Relaxed structures: Li2CdSiS4

In Li2CdSiS4, one Si atom in 4 was replaced by V or In. All runs used one cell of 32 atoms, in which the atoms and the lattice relaxed.

Li2CdSiS4 (I-4), relaxed in r2SCAN:
{"group": "I-4", "cell": {"a": 5.622, "c": 10.552}, "sites": [["Cd", "2b", 0, 0, 0.5], ["Li", "2a", 0, 0, 0], ["Li", "2c", 0, 0.5, 0.25], ["S", "8g", 0.2122, 0.2675, 0.863], ["Si", "2d", 0, 0.5, 0.75]]}

Li2CdSiS4 (I-4), relaxed in PBEsol:
{"group": "I-4", "cell": {"a": 5.587, "c": 10.471}, "sites": [["Cd", "2b", 0, 0, 0.5], ["Li", "2a", 0, 0, 0], ["Li", "2c", 0, 0.5, 0.25], ["S", "8g", 0.2143, 0.2656, 0.8635], ["Si", "2d", 0, 0.5, 0.75]]}

V substituting for Si in Li2CdSiS4 (I-4), 1 in 4, spin-polarized, relaxed in r2SCAN:
{"group": "I-4", "cell": {"a": 7.963, "c": 21.255}, "sites": [["Cd", "8g", 0.2453, 0.2546, 0.8763], ["Li", "4e", 0, 0, 0.2484], ["Li", "4f", 0, 0.5, 0.0024], ["Li", "8g", 0.2482, 0.7482, 0.8759], ["S", "8g", 0.0077, 0.2726, 0.1901], ["S", "8g", 0.0088, 0.7792, 0.4431], ["S", "8g", 0.0108, 0.2775, 0.694], ["S", "8g", 0.0119, 0.7756, 0.9452], ["Si", "2a", 0, 0, 0], ["Si", "2b", 0, 0, 0.5], ["Si", "2d", 0, 0.5, 0.75], ["V", "2c", 0, 0.5, 0.25]]}

V substituting for Si in Li2CdSiS4 (I-4), 1 in 4, spin-polarized, relaxed in PBEsol:
{"group": "I-4", "cell": {"a": 7.91, "c": 21.072}, "sites": [["Cd", "8g", 0.245, 0.2544, 0.8763], ["Li", "4e", 0, 0, 0.2486], ["Li", "4f", 0, 0.5, 0.0024], ["Li", "8g", 0.2485, 0.7492, 0.8755], ["S", "8g", 0.0068, 0.2716, 0.1906], ["S", "8g", 0.0086, 0.7772, 0.4427], ["S", "8g", 0.0109, 0.2755, 0.6937], ["S", "8g", 0.0124, 0.7737, 0.9449], ["Si", "2a", 0, 0, 0], ["Si", "2b", 0, 0, 0.5], ["Si", "2d", 0, 0.5, 0.75], ["V", "2c", 0, 0.5, 0.25]]}

In substituting for Si in Li2CdSiS4 (I-4), 1 in 4, relaxed in r2SCAN:
{"group": "I-4", "cell": {"a": 7.9, "c": 21.869}, "sites": [["Cd", "8g", 0.2402, 0.2516, 0.8774], ["In", "2c", 0, 0.5, 0.25], ["Li", "4e", 0, 0, 0.2488], ["Li", "4f", 0, 0.5, 0.0056], ["Li", "8g", 0.2445, 0.2549, 0.6217], ["S", "8g", 0.0064, 0.7807, 0.4429], ["S", "8g", 0.0079, 0.2774, 0.6941], ["S", "8g", 0.0123, 0.771, 0.9483], ["S", "8g", 0.0124, 0.2482, 0.1847], ["Si", "2a", 0, 0, 0], ["Si", "2b", 0, 0, 0.5], ["Si", "2d", 0, 0.5, 0.75]]}

In substituting for Si in Li2CdSiS4 (I-4), 1 in 4, relaxed in PBEsol:
{"group": "I-4", "cell": {"a": 7.839, "c": 21.726}, "sites": [["Cd", "8g", 0.2395, 0.2512, 0.8773], ["In", "2c", 0, 0.5, 0.25], ["Li", "4e", 0, 0, 0.2494], ["Li", "4f", 0, 0.5, 0.0063], ["Li", "8g", 0.2431, 0.2547, 0.6216], ["S", "8g", 0.006, 0.7789, 0.4424], ["S", "8g", 0.0074, 0.2753, 0.6938], ["S", "8g", 0.0126, 0.7686, 0.9481], ["S", "8g", 0.0133, 0.2466, 0.1845], ["Si", "2a", 0, 0, 0], ["Si", "2b", 0, 0, 0.5], ["Si", "2d", 0, 0.5, 0.75]]}
